Relaxed surfaces of YHf5N6 (C2/m)

Miller indices refer to the conventional cell with roughly a = 5.6 Å, b = 9.7 Å, c = 5.6 Å, beta = 109.3°. A slab's termination, or an adsorbate's site, needn't be the most stable one. Unless it was free, the lattice is the bulk crystal's, which may come from another functional.

A (10-1) slab (25 Hf, 30 N and 5 Y atoms), relaxed in r2SCAN:
60
Lattice="6.4762 0 0 0 9.6995 0 0 0 24.5807" pbc="T T F"
N 3.223 0 7.601
Y 1.619 4.85 7.614
N 0.01 0 7.658
N 3.309 3.178 7.702
N 6.41 3.169 7.7
N 3.309 6.521 7.702
N 6.41 6.53 7.7
Hf 4.855 4.85 7.826
Hf 1.613 1.572 7.864
Hf 4.864 1.597 7.868
Hf 1.613 8.128 7.864
Hf 4.864 8.103 7.868
N 4.839 4.85 9.924
Hf 0.006 0 9.999
Y 3.237 0 10.03
N 1.57 1.67 10.024
N 4.907 1.677 10.011
Hf 3.216 3.245 10.01
Hf 0.019 3.268 10.013
N 1.633 4.85 9.986
Hf 0.019 6.432 10.013
Hf 3.216 6.455 10.01
N 1.57 8.029 10.024
N 4.907 8.022 10.011
N 6.456 0 12.225
Hf 1.617 1.611 12.29
Hf 4.855 1.617 12.29
N 0.053 3.184 12.287
N 3.181 3.184 12.294
Hf 1.617 4.85 12.29
Y 4.855 4.85 12.29
N 0.053 6.515 12.287
N 3.181 6.515 12.294
Hf 1.617 8.088 12.29
Hf 4.855 8.082 12.29
N 3.254 0 12.356
Hf 3.227 0 14.581
Y 6.473 0 14.551
N 1.664 1.67 14.556
N 4.803 1.677 14.57
Hf 0.018 3.245 14.571
Hf 3.215 3.268 14.568
N 1.601 4.85 14.595
Hf 3.215 6.432 14.568
Hf 0.018 6.455 14.571
N 1.664 8.029 14.556
N 4.803 8.022 14.57
N 4.871 4.85 14.656
Hf 1.621 1.572 16.716
Hf 4.846 1.597 16.713
Hf 1.621 8.128 16.716
Hf 4.846 8.103 16.713
Hf 4.855 4.85 16.754
N 3.223 0 16.923
N 3.3 3.169 16.88
N 6.401 3.178 16.878
N 3.3 6.53 16.88
N 6.401 6.521 16.878
N 0.011 0 16.98
Y 1.615 4.85 16.966

A (131) slab (25 Hf, 30 N and 5 Y atoms), relaxed in r2SCAN:
60
Lattice="7.2361 0 0 -2.9 8.6875 0 0 0 24.5967" pbc="T T F"
N 6.504 2.171 7.617
Y -0.016 7.244 7.604
N 2.156 0.811 7.672
N 3.584 3.626 7.69
N 0.73 4.988 7.703
N 4.963 6.482 7.713
N 2.241 7.978 7.707
Hf 2.897 5.759 7.832
Hf 7.203 0.029 7.861
Hf 4.319 1.486 7.874
Hf 1.448 2.894 7.867
Hf 5.771 4.306 7.875
N 2.882 5.792 9.929
Hf 2.153 0.682 9.996
N 4.263 1.417 10.037
Y 6.505 2.17 10.04
N 1.506 2.924 10.016
Hf 3.626 3.61 10.017
N 5.76 4.401 10.027
Hf 0.676 5.096 10.01
Hf -2.149 6.53 10.008
N -0.017 7.241 10.009
Hf 2.122 7.962 9.999
N 4.321 8.621 10.013
N 2.169 0.723 12.221
Hf 4.327 1.445 12.298
Hf 1.42 2.9 12.325
N 3.609 3.554 12.311
Hf 5.766 4.35 12.267
N 0.643 5.046 12.307
Y 2.877 5.789 12.298
N -2.126 6.533 12.289
Hf -0.012 7.229 12.33
N 2.145 8.025 12.285
Hf 4.334 8.679 12.271
N 6.484 2.168 12.376
Y 2.149 0.721 14.556
N 4.391 1.474 14.56
Hf -0.736 2.209 14.601
N 1.433 2.957 14.583
Hf 3.632 3.616 14.597
N 5.77 4.338 14.587
Hf 0.666 5.049 14.589
Hf -2.159 6.483 14.587
N -0.006 7.177 14.57
Hf 2.127 7.968 14.58
N 4.248 8.655 14.58
N 2.871 5.786 14.668
Hf 4.335 1.405 16.722
Hf 1.451 2.862 16.736
Hf -0.017 7.272 16.721
Hf 4.306 8.684 16.73
Hf 2.857 5.819 16.765
N 6.498 2.079 16.925
N 3.512 3.601 16.89
N 0.791 5.097 16.883
N 5.024 6.59 16.894
N 2.17 7.952 16.906
N 2.15 0.72 16.98
Y 5.769 4.335 16.993
